Relaxed structures: Pmn21 WTe2(001) on Pbam Ca2SnO4(010)

5 cells of WTe2(001) on 6 of Ca2SnO4(010), with [010] along [001]; the film is strained by +4.1% and −1.4% in the plane and −0.6% along its normal. The learned potential PET-MAD placed the film on the substrate, for up to three pairs of terminations. DFT then relaxed up to 6 Å on each side of the interface, with the rest of the substrate held and the rest of the film rigid, and the same atoms of each slab alone.

The interface (48 Ca, 96 O, 24 Sn, 40 Te and 20 W atoms), relaxed in r2SCAN+rVV10:
228
Lattice="6.5358 0 0 0 17.2438 0 0 0 46.08" pbc="T T F"
O 0 1.084 7.095
O 3.268 1.084 7.095
O 0 6.832 7.095
O 3.268 6.832 7.095
O 0 12.58 7.095
O 3.268 12.58 7.095
Sn 1.633 5.712 7.707
Sn 4.901 5.712 7.707
Sn 1.633 11.46 7.707
Sn 4.901 11.46 7.707
Sn 1.633 17.208 7.707
Sn 4.901 17.208 7.707
O 0 4.421 8.074
O 3.268 4.421 8.074
O 0 10.169 8.074
O 3.268 10.169 8.074
O 0 15.917 8.074
O 3.268 15.917 8.074
Ca 0 2.467 9.276
Ca 3.268 2.467 9.276
Ca 0 8.215 9.276
Ca 3.268 8.215 9.276
Ca 0 13.963 9.276
Ca 3.268 13.963 9.276
O 1.632 0.795 9.531
O 4.9 0.795 9.531
O 1.632 6.543 9.531
O 4.9 6.543 9.531
O 1.632 12.291 9.531
O 4.9 12.291 9.531
O 1.632 3.655 10.543
O 4.9 3.655 10.543
O 1.632 9.403 10.543
O 4.9 9.403 10.543
O 1.632 15.151 10.543
O 4.9 15.151 10.543
Ca 3.267 5.342 10.728
Ca 6.535 5.342 10.728
Ca 3.267 11.09 10.728
Ca 6.535 11.09 10.728
Ca 3.267 16.838 10.728
Ca 6.535 16.838 10.728
O 0 1.569 11.975
O 3.268 1.569 11.975
O 0 7.317 11.975
O 3.268 7.317 11.975
O 0 13.065 11.975
O 3.268 13.065 11.975
Sn 1.634 2.874 12.416
Sn 4.902 2.874 12.416
Sn 1.634 8.622 12.416
Sn 4.902 8.622 12.416
Sn 1.634 14.37 12.416
Sn 4.902 14.37 12.416
O 0 4.179 12.892
O 3.268 4.179 12.892
O 0 9.927 12.892
O 3.268 9.927 12.892
O 0 15.675 12.892
O 3.268 15.675 12.892
Ca 0 0.403 14.175
Ca 3.268 0.403 14.175
Ca 0 6.151 14.175
Ca 3.268 6.151 14.175
Ca 0 11.899 14.175
Ca 3.268 11.899 14.175
O 1.634 2.088 14.287
O 4.902 2.088 14.287
O 1.634 7.836 14.287
O 4.902 7.836 14.287
O 1.634 13.584 14.287
O 4.902 13.584 14.287
O 1.634 4.962 15.386
O 4.902 4.962 15.386
O 1.634 10.71 15.386
O 4.902 10.71 15.386
O 1.634 16.458 15.386
O 4.902 16.458 15.386
Ca 0 3.277 15.498
Ca 3.268 3.277 15.498
Ca 0 9.024 15.498
Ca 3.268 9.024 15.498
Ca 0 14.773 15.498
Ca 3.268 14.773 15.498
O 0 1.305 16.781
O 3.268 1.305 16.781
O 0 7.053 16.781
O 3.268 7.053 16.781
O 0 12.801 16.781
O 3.268 12.801 16.781
Sn 1.634 0 17.257
Sn 4.902 0 17.257
Sn 1.634 5.748 17.257
Sn 4.902 5.748 17.257
Sn 1.634 11.496 17.257
Sn 4.902 11.496 17.257
O 0 4.443 17.732
O 3.268 4.443 17.732
O 0 10.191 17.732
O 3.268 10.191 17.732
O 0 15.939 17.732
O 3.268 15.939 17.732
Ca 0 2.471 19.015
Ca 3.268 2.471 19.015
Ca 0 8.219 19.015
Ca 3.268 8.219 19.015
Ca 0 13.967 19.015
Ca 3.268 13.967 19.015
O 1.634 0.786 19.127
O 4.902 0.786 19.127
O 1.634 6.534 19.127
O 4.902 6.534 19.127
O 1.634 12.282 19.127
O 4.902 12.282 19.127
O 1.636 3.659 20.213
O 4.903 3.658 20.212
O 1.636 9.403 20.209
O 4.904 9.404 20.209
O 1.636 15.154 20.205
O 4.904 15.154 20.205
Ca 0.001 5.345 20.333
Ca 3.269 5.346 20.334
Ca 0.002 11.091 20.327
Ca 3.269 11.093 20.331
Ca 0.002 16.841 20.329
Ca 3.27 16.842 20.332
O 0.003 1.58 21.618
O 3.271 1.583 21.629
O 0.004 7.324 21.619
O 3.273 7.33 21.632
O 0.005 13.073 21.61
O 3.272 13.079 21.625
Sn 1.631 2.885 22.084
Sn 4.912 2.885 22.083
Sn 1.629 8.632 22.081
Sn 4.918 8.634 22.081
Sn 1.629 14.381 22.075
Sn 4.918 14.381 22.074
O 0.003 4.194 22.538
O 3.273 4.192 22.539
O 0.008 9.942 22.528
O 3.272 9.947 22.523
O 0.006 15.688 22.525
O 3.273 15.691 22.521
Ca 3.276 6.209 23.845
Ca 0.009 11.934 23.847
Ca 3.278 11.965 23.845
Ca 0.006 0.436 23.852
Ca 3.275 0.464 23.858
Ca 0.005 6.201 23.863
O 1.631 2.16 23.99
O 4.917 2.159 23.991
O 1.628 7.91 23.989
O 4.923 7.91 23.989
O 1.628 13.651 23.982
O 4.924 13.651 23.979
Ca 3.279 15.044 24.849
Ca 3.279 3.541 24.915
Ca 3.28 9.316 24.855
Ca 0.004 3.546 25.021
O 1.645 5.049 24.994
O 4.902 5.05 25.001
O 1.645 10.803 25.006
O 4.913 10.802 24.988
O 1.643 16.543 24.984
O 4.91 16.536 24.985
Ca 0.01 9.299 25.082
Ca 0.009 15.036 25.059
Te 3.017 1.706 27.803
Te 3.014 5.185 27.792
Te 3.01 12.077 27.77
Te 3.014 8.6 27.887
Te 3.007 15.52 27.881
Te 6.222 0.003 28.407
Te 6.226 3.444 28.412
Te 6.228 6.895 28.399
Te 6.216 10.338 28.417
Te 6.213 13.799 28.413
W 3.67 0.016 29.792
W 3.657 3.455 29.767
W 3.677 6.841 29.801
W 3.661 10.392 29.773
W 3.659 13.77 29.803
W 1.344 5.16 29.95
W 1.332 12.079 29.937
W 1.334 1.725 29.95
W 1.323 8.609 29.98
W 1.315 15.524 29.975
Te 5.308 1.73 31.311
Te 5.314 5.155 31.319
Te 5.296 8.621 31.313
Te 5.313 12.068 31.321
Te 5.295 15.517 31.328
Te 1.974 0.005 31.933
Te 1.985 3.442 31.922
Te 1.978 6.882 31.935
Te 1.982 10.358 31.92
Te 1.961 13.787 31.934
Te 4.758 3.445 34.947
Te 4.758 6.894 34.947
Te 4.758 10.342 34.947
Te 4.758 13.791 34.947
Te 4.758 17.24 34.947
Te 1.51 1.724 35.562
Te 1.51 5.173 35.562
Te 1.51 8.622 35.562
Te 1.51 12.07 35.562
Te 1.51 15.519 35.562
W 4.087 1.721 36.911
W 4.087 5.17 36.911
W 4.087 8.618 36.911
W 4.087 12.067 36.911
W 4.087 15.516 36.911
W 6.421 -0.001 37.096
W 6.421 3.447 37.096
W 6.421 6.896 37.096
W 6.421 10.345 37.096
W 6.421 13.794 37.096
Te 2.457 -0.001 38.464
Te 2.457 3.448 38.464
Te 2.457 6.896 38.464
Te 2.457 10.345 38.464
Te 2.457 13.794 38.464
Te 5.741 1.723 39.059
Te 5.741 5.172 39.059
Te 5.741 8.62 39.059
Te 5.741 12.069 39.059
Te 5.741 15.518 39.059

The strained slab of Pmn21 WTe2(001) alone (40 Te and 20 W atoms), relaxed in r2SCAN+rVV10:
60
Lattice="6.5358 0 0 0 17.2438 0 0 0 25.6" pbc="T T F"
Te 3.145 1.72 7.193
Te 3.145 5.168 7.193
Te 3.145 8.617 7.193
Te 3.145 12.066 7.193
Te 3.145 15.515 7.193
Te 6.357 3.444 7.793
Te 6.357 6.893 7.793
Te 6.357 10.341 7.793
Te 6.357 13.79 7.793
Te 6.357 17.239 7.793
W 3.793 3.444 9.157
W 3.793 6.893 9.157
W 3.793 10.342 9.157
W 3.793 13.79 9.157
W 3.793 17.239 9.157
W 1.463 1.719 9.334
W 1.463 5.168 9.334
W 1.463 8.617 9.334
W 1.463 12.066 9.334
W 1.463 15.514 9.334
Te 5.434 1.719 10.688
Te 5.434 5.168 10.688
Te 5.434 8.617 10.688
Te 5.434 12.066 10.688
Te 5.434 15.514 10.688
Te 2.107 3.444 11.3
Te 2.107 6.892 11.3
Te 2.107 10.341 11.3
Te 2.107 13.79 11.3
Te 2.107 17.239 11.3
Te 4.739 3.437 14.283
Te 4.739 6.885 14.283
Te 4.739 10.334 14.283
Te 4.739 13.783 14.283
Te 4.739 17.232 14.283
Te 1.492 1.716 14.897
Te 1.492 5.165 14.897
Te 1.492 8.614 14.897
Te 1.492 12.062 14.897
Te 1.492 15.511 14.897
W 4.068 1.713 16.247
W 4.068 5.161 16.247
W 4.068 8.61 16.247
W 4.068 12.059 16.247
W 4.068 15.508 16.247
W 6.402 3.439 16.431
W 6.402 6.888 16.431
W 6.402 10.337 16.431
W 6.402 13.786 16.431
W 6.402 17.234 16.431
Te 2.439 3.44 17.8
Te 2.439 6.888 17.8
Te 2.439 10.337 17.8
Te 2.439 13.786 17.8
Te 2.439 17.235 17.8
Te 5.722 1.715 18.395
Te 5.722 5.163 18.395
Te 5.722 8.612 18.395
Te 5.722 12.061 18.395
Te 5.722 15.51 18.395

The interface (48 Ca, 96 O, 24 Sn, 40 Te and 20 W atoms), relaxed in r2SCAN+rVV10:
228
Lattice="6.5358 0 0 0 17.2438 0 0 0 46.08" pbc="T T F"
O 1.631 3.879 7.105
O 4.899 3.879 7.105
O 1.631 9.627 7.105
O 4.899 9.627 7.105
O 1.631 15.375 7.105
O 4.899 15.375 7.105
Ca 3.266 5.237 7.341
Ca 6.534 5.237 7.341
Ca 3.266 10.985 7.341
Ca 6.534 10.985 7.341
Ca 3.266 16.733 7.341
Ca 6.534 16.733 7.341
O 0 1.515 8.41
O 3.268 1.515 8.41
O 0 7.263 8.41
O 3.268 7.263 8.41
O 0 13.011 8.41
O 3.268 13.011 8.41
Sn 1.634 2.851 8.84
Sn 4.902 2.851 8.84
Sn 1.634 8.599 8.84
Sn 4.902 8.599 8.84
Sn 1.634 14.347 8.84
Sn 4.902 14.347 8.84
O -0.001 4.139 9.421
O 3.267 4.139 9.421
O -0.001 9.887 9.421
O 3.267 9.887 9.421
O -0.001 15.635 9.421
O 3.267 15.635 9.421
Ca 0.001 0.41 10.662
Ca 3.269 0.41 10.662
O 1.634 2.075 10.722
O 4.902 2.075 10.722
Ca 0.001 6.158 10.662
Ca 3.269 6.158 10.662
O 1.634 7.823 10.722
O 4.902 7.823 10.722
Ca 0.001 11.906 10.662
Ca 3.269 11.906 10.662
O 1.634 13.571 10.722
O 4.902 13.571 10.722
O 1.633 4.96 11.839
O 4.901 4.96 11.839
O 1.633 10.708 11.839
O 4.901 10.708 11.839
O 1.633 16.456 11.839
O 4.901 16.456 11.839
Ca 0 3.277 11.935
Ca 3.268 3.277 11.935
Ca 0 9.024 11.935
Ca 3.268 9.024 11.935
Ca 0 14.773 11.935
Ca 3.268 14.773 11.935
O 0 1.305 13.219
O 3.268 1.305 13.219
O 0 7.053 13.219
O 3.268 7.053 13.219
O 0 12.801 13.219
O 3.268 12.801 13.219
Sn 1.634 0 13.694
Sn 4.902 0 13.694
Sn 1.634 5.748 13.694
Sn 4.902 5.748 13.694
Sn 1.634 11.496 13.694
Sn 4.902 11.496 13.694
O 0 4.443 14.169
O 3.268 4.443 14.169
O 0 10.191 14.169
O 3.268 10.191 14.169
O 0 15.939 14.169
O 3.268 15.939 14.169
Ca 0 2.471 15.453
Ca 3.268 2.471 15.453
Ca 0 8.219 15.453
Ca 3.268 8.219 15.453
Ca 0 13.967 15.453
Ca 3.268 13.967 15.453
O 1.634 0.786 15.565
O 4.902 0.786 15.565
O 1.634 6.534 15.565
O 4.902 6.534 15.565
O 1.634 12.282 15.565
O 4.902 12.282 15.565
O 1.634 3.66 16.664
O 4.902 3.66 16.664
O 1.634 9.408 16.664
O 4.902 9.408 16.664
O 1.634 15.156 16.664
O 4.902 15.156 16.664
Ca 0 5.345 16.776
Ca 3.268 5.345 16.776
Ca 0 11.093 16.776
Ca 3.268 11.093 16.776
Ca 0 16.841 16.776
Ca 3.268 16.841 16.776
O 0 1.569 18.059
O 3.268 1.569 18.059
O 0 7.317 18.059
O 3.268 7.317 18.059
O 0 13.065 18.059
O 3.268 13.065 18.059
Sn 1.634 2.874 18.534
Sn 4.902 2.874 18.534
Sn 1.634 8.622 18.534
Sn 4.902 8.622 18.534
Sn 1.634 14.37 18.534
Sn 4.902 14.37 18.534
O 0 4.179 19.009
O 3.268 4.179 19.009
O 0 9.927 19.009
O 3.268 9.927 19.009
O 0 15.675 19.009
O 3.268 15.675 19.009
Ca 0.003 0.406 20.306
Ca 3.27 0.415 20.323
Ca 0 6.147 20.31
Ca 3.268 6.166 20.326
Ca 3.267 11.913 20.318
Ca 6.534 11.9 20.307
O 1.631 2.093 20.395
O 4.908 2.093 20.395
O 1.63 7.837 20.395
O 4.906 7.838 20.395
O 1.632 13.585 20.393
O 4.904 13.585 20.393
Ca 3.269 3.306 21.525
O 1.625 4.958 21.533
O 4.913 4.958 21.536
Ca 3.267 9.053 21.537
O 1.624 10.706 21.52
O 4.908 10.707 21.523
Ca 3.27 14.798 21.539
O 1.626 16.451 21.521
O 4.916 16.453 21.521
Ca 0.002 3.274 21.607
Ca 6.534 9.027 21.592
Ca 0.002 14.775 21.583
O 3.269 1.269 22.773
O 3.268 7.026 22.8
O 3.266 12.779 22.801
O 6.53 12.773 22.844
O 0.008 1.278 22.862
O 0.003 7.025 22.867
Sn 1.627 5.739 23.415
Sn 4.913 5.737 23.419
Sn 1.623 11.488 23.398
Sn 4.906 11.489 23.405
Sn 1.627 17.228 23.402
Sn 4.919 17.232 23.402
O 3.267 4.439 23.831
O 6.533 10.145 23.848
O 3.264 10.18 23.809
O 0.003 15.887 23.845
O 3.275 15.923 23.809
O 0.004 4.39 23.867
Ca 3.275 2.388 24.75
Ca 3.276 8.158 24.796
Ca 3.265 13.908 24.813
Ca 0.001 8.146 25.011
Ca 6.53 13.888 24.988
O 1.663 0.999 25.147
O 4.887 1.012 25.14
Ca 0.01 2.38 25.059
O 1.641 12.51 25.134
O 4.881 12.515 25.144
O 1.655 6.776 25.154
O 4.885 6.765 25.159
Te 3.05 5.91 27.76
Te 3.046 9.4 27.818
Te 3.045 12.829 27.839
Te 3.047 16.288 27.772
Te 3.052 2.501 27.876
Te 6.254 0.768 28.404
Te 6.252 4.202 28.396
Te 6.255 7.667 28.397
Te 6.26 11.107 28.388
Te 6.248 14.556 28.407
W 3.685 7.63 29.745
W 3.702 0.736 29.771
W 3.697 4.251 29.797
W 3.704 11.113 29.779
W 3.687 14.574 29.783
W 1.374 5.933 29.926
W 1.362 9.38 29.947
W 1.367 16.273 29.933
W 1.355 2.489 29.969
W 1.357 12.826 29.953
Te 5.33 2.482 31.305
Te 5.345 5.944 31.305
Te 5.333 9.37 31.291
Te 5.332 12.832 31.31
Te 5.345 16.28 31.305
Te 2.016 0.75 31.914
Te 1.992 4.223 31.925
Te 2.018 7.651 31.902
Te 2.006 11.103 31.918
Te 1.997 14.557 31.919
Te 4.73 0.756 34.932
Te 4.73 4.205 34.932
Te 4.73 7.654 34.932
Te 4.73 11.102 34.932
Te 4.73 14.551 34.932
Te 1.482 2.484 35.547
Te 1.482 5.933 35.547
Te 1.482 9.382 35.547
Te 1.482 12.831 35.547
Te 1.482 16.279 35.547
W 4.059 2.481 36.896
W 4.059 5.93 36.896
W 4.059 9.379 36.896
W 4.059 12.827 36.896
W 4.059 16.276 36.896
W 6.393 0.759 37.081
W 6.393 4.208 37.081
W 6.393 7.656 37.081
W 6.393 11.105 37.081
W 6.393 14.554 37.081
Te 2.429 0.759 38.449
Te 2.429 4.208 38.449
Te 2.429 7.657 38.449
Te 2.429 11.105 38.449
Te 2.429 14.554 38.449
Te 5.712 2.483 39.044
Te 5.712 5.932 39.044
Te 5.712 9.381 39.044
Te 5.712 12.829 39.044
Te 5.712 16.278 39.044

The interface (48 Ca, 96 O, 24 Sn, 40 Te and 20 W atoms), relaxed in r2SCAN+rVV10:
228
Lattice="6.5358 0 0 0 17.2438 0 0 0 44.8" pbc="T T F"
O 1.634 0.706 6.718
O 4.902 0.706 6.718
Ca 0.001 2.175 6.72
Ca 3.268 2.175 6.72
O 1.634 6.454 6.718
O 4.902 6.454 6.718
Ca 0.001 7.923 6.72
Ca 3.268 7.923 6.72
O 1.634 12.202 6.718
O 4.902 12.202 6.718
Ca 0.001 13.671 6.72
Ca 3.268 13.671 6.72
O 1.634 3.589 7.697
O 4.901 3.589 7.697
O 1.634 9.336 7.697
O 4.901 9.336 7.697
O 1.634 15.085 7.697
O 4.901 15.085 7.697
Ca 0.001 5.294 7.846
Ca 3.268 5.294 7.846
Ca 0.001 11.042 7.846
Ca 3.268 11.042 7.846
Ca 0.001 16.79 7.846
Ca 3.268 16.79 7.846
O -0.001 1.556 9.166
O 3.267 1.556 9.166
O -0.001 7.304 9.166
O 3.267 7.304 9.166
O -0.001 13.052 9.166
O 3.267 13.052 9.166
Sn 1.634 2.86 9.602
Sn 4.902 2.86 9.602
Sn 1.634 8.608 9.602
Sn 4.902 8.608 9.602
Sn 1.634 14.356 9.602
Sn 4.902 14.356 9.602
O 0 4.165 10.076
O 3.268 4.165 10.076
O 0 9.913 10.076
O 3.268 9.913 10.076
O 0 15.661 10.076
O 3.268 15.661 10.076
Ca 0 0.403 11.359
Ca 3.268 0.403 11.359
Ca 0 6.151 11.359
Ca 3.268 6.151 11.359
Ca 0 11.899 11.359
Ca 3.268 11.899 11.359
O 1.634 2.088 11.471
O 4.902 2.088 11.471
O 1.634 7.836 11.471
O 4.902 7.836 11.471
O 1.634 13.584 11.471
O 4.902 13.584 11.471
O 1.634 4.962 12.57
O 4.902 4.962 12.57
O 1.634 10.71 12.57
O 4.902 10.71 12.57
O 1.634 16.458 12.57
O 4.902 16.458 12.57
Ca 0 3.277 12.682
Ca 3.268 3.277 12.682
Ca 0 9.024 12.682
Ca 3.268 9.024 12.682
Ca 0 14.773 12.682
Ca 3.268 14.773 12.682
O 0 1.305 13.965
O 3.268 1.305 13.965
O 0 7.053 13.965
O 3.268 7.053 13.965
O 0 12.801 13.965
O 3.268 12.801 13.965
Sn 1.634 0 14.44
Sn 4.902 0 14.44
Sn 1.634 5.748 14.44
Sn 4.902 5.748 14.44
Sn 1.634 11.496 14.44
Sn 4.902 11.496 14.44
O 0 4.443 14.916
O 3.268 4.443 14.916
O 0 10.191 14.916
O 3.268 10.191 14.916
O 0 15.939 14.916
O 3.268 15.939 14.916
Ca 0 2.471 16.199
Ca 3.268 2.471 16.199
Ca 0 8.219 16.199
Ca 3.268 8.219 16.199
Ca 0 13.967 16.199
Ca 3.268 13.967 16.199
O 1.634 0.786 16.311
O 4.902 0.786 16.311
O 1.634 6.534 16.311
O 4.902 6.534 16.311
O 1.634 12.282 16.311
O 4.902 12.282 16.311
O 1.634 3.66 17.41
O 4.902 3.66 17.41
O 1.634 9.408 17.41
O 4.902 9.408 17.41
O 1.634 15.156 17.41
O 4.902 15.156 17.41
Ca 0 5.345 17.522
Ca 3.268 5.345 17.522
Ca 0 11.093 17.522
Ca 3.268 11.093 17.522
Ca 0 16.841 17.522
Ca 3.268 16.841 17.522
O 0 1.569 18.805
O 3.268 1.569 18.805
O 0 7.317 18.805
O 3.268 7.317 18.805
O 0 13.065 18.805
O 3.268 13.065 18.805
Sn 1.634 2.874 19.281
Sn 4.902 2.874 19.281
Sn 1.634 8.622 19.281
Sn 4.902 8.622 19.281
Sn 1.634 14.37 19.281
Sn 4.902 14.37 19.281
O 0.002 4.177 19.727
O 3.266 4.177 19.728
O 0.001 9.926 19.724
O 3.267 9.925 19.726
O 0 15.674 19.725
O 3.268 15.674 19.724
Ca 0.004 0.4 20.978
Ca 3.265 0.399 20.978
Ca 0.008 6.147 20.978
Ca 3.26 6.15 20.983
Ca 0.004 11.9 20.967
Ca 3.262 11.9 20.968
O 1.634 2.094 21.157
O 4.902 2.092 21.16
O 1.632 7.841 21.15
O 4.904 7.837 21.155
O 1.635 13.594 21.158
O 4.9 13.589 21.159
O 4.904 10.708 22.138
O 1.634 4.955 22.208
O 4.902 4.96 22.154
O 1.63 10.729 22.166
O 1.637 16.449 22.179
O 4.9 16.451 22.165
Ca 0.002 3.276 22.423
Ca 3.266 3.275 22.42
Ca 0.008 9.03 22.399
Ca 3.258 9.031 22.393
Ca 0.001 14.765 22.423
Ca 3.267 14.763 22.426
O 0.01 1.307 23.638
O 3.26 1.306 23.634
O 0.014 7.071 23.614
O 3.255 7.065 23.596
O 6.529 12.8 23.648
O 3.272 12.799 23.659
Sn 1.636 0.014 24.015
Sn 4.904 0.036 23.987
Sn 1.633 5.786 24.044
Sn 4.905 5.824 23.957
Sn 1.632 11.514 24.022
Sn 4.902 11.515 23.963
O 0.004 10.335 24.531
O 3.26 10.319 24.498
O 6.508 4.639 24.564
O 3.298 4.651 24.575
O 3.275 16.101 24.571
O 6.532 16.1 24.551
Te 4.799 3.84 26.943
Te 4.802 7.345 26.912
Te 4.804 14.268 26.928
Te 4.808 0.473 27.034
Te 4.796 10.835 27.011
Te 1.472 2.161 27.542
Te 1.477 5.631 27.502
Te 1.483 9.08 27.51
Te 1.476 12.525 27.519
Te 1.468 15.988 27.566
W 5.443 5.599 28.865
W 5.466 9.057 28.884
W 5.454 12.565 28.929
W 5.453 15.954 28.925
W 5.466 2.199 28.962
W 3.107 0.46 29.121
W 3.121 3.897 29.073
W 3.123 7.336 29.05
W 3.104 10.807 29.088
W 3.124 14.258 29.081
Te 0.567 3.929 30.439
Te 0.562 7.337 30.398
Te 0.549 10.793 30.427
Te 0.572 14.25 30.45
Te 0.555 0.446 30.467
Te 3.779 5.63 31.027
Te 3.775 9.061 31.025
Te 3.747 2.196 31.078
Te 3.756 12.527 31.056
Te 3.769 15.966 31.07
Te 6.473 2.177 34.069
Te 6.473 5.625 34.069
Te 6.473 9.074 34.069
Te 6.473 12.523 34.069
Te 6.473 15.972 34.069
Te 3.226 0.449 34.683
Te 3.226 3.897 34.683
Te 3.226 7.346 34.683
Te 3.226 10.795 34.683
Te 3.226 14.243 34.683
W 5.802 0.452 36.032
W 5.802 3.901 36.032
W 5.802 7.349 36.032
W 5.802 10.798 36.032
W 5.802 14.247 36.032
W 1.6 2.174 36.217
W 1.6 5.623 36.217
W 1.6 9.072 36.217
W 1.6 12.52 36.217
W 1.6 15.969 36.217
Te 4.172 2.174 37.585
Te 4.172 5.622 37.585
Te 4.172 9.071 37.585
Te 4.172 12.52 37.585
Te 4.172 15.969 37.585
Te 0.92 0.45 38.18
Te 0.92 3.899 38.18
Te 0.92 7.347 38.18
Te 0.92 10.796 38.18
Te 0.92 14.245 38.18
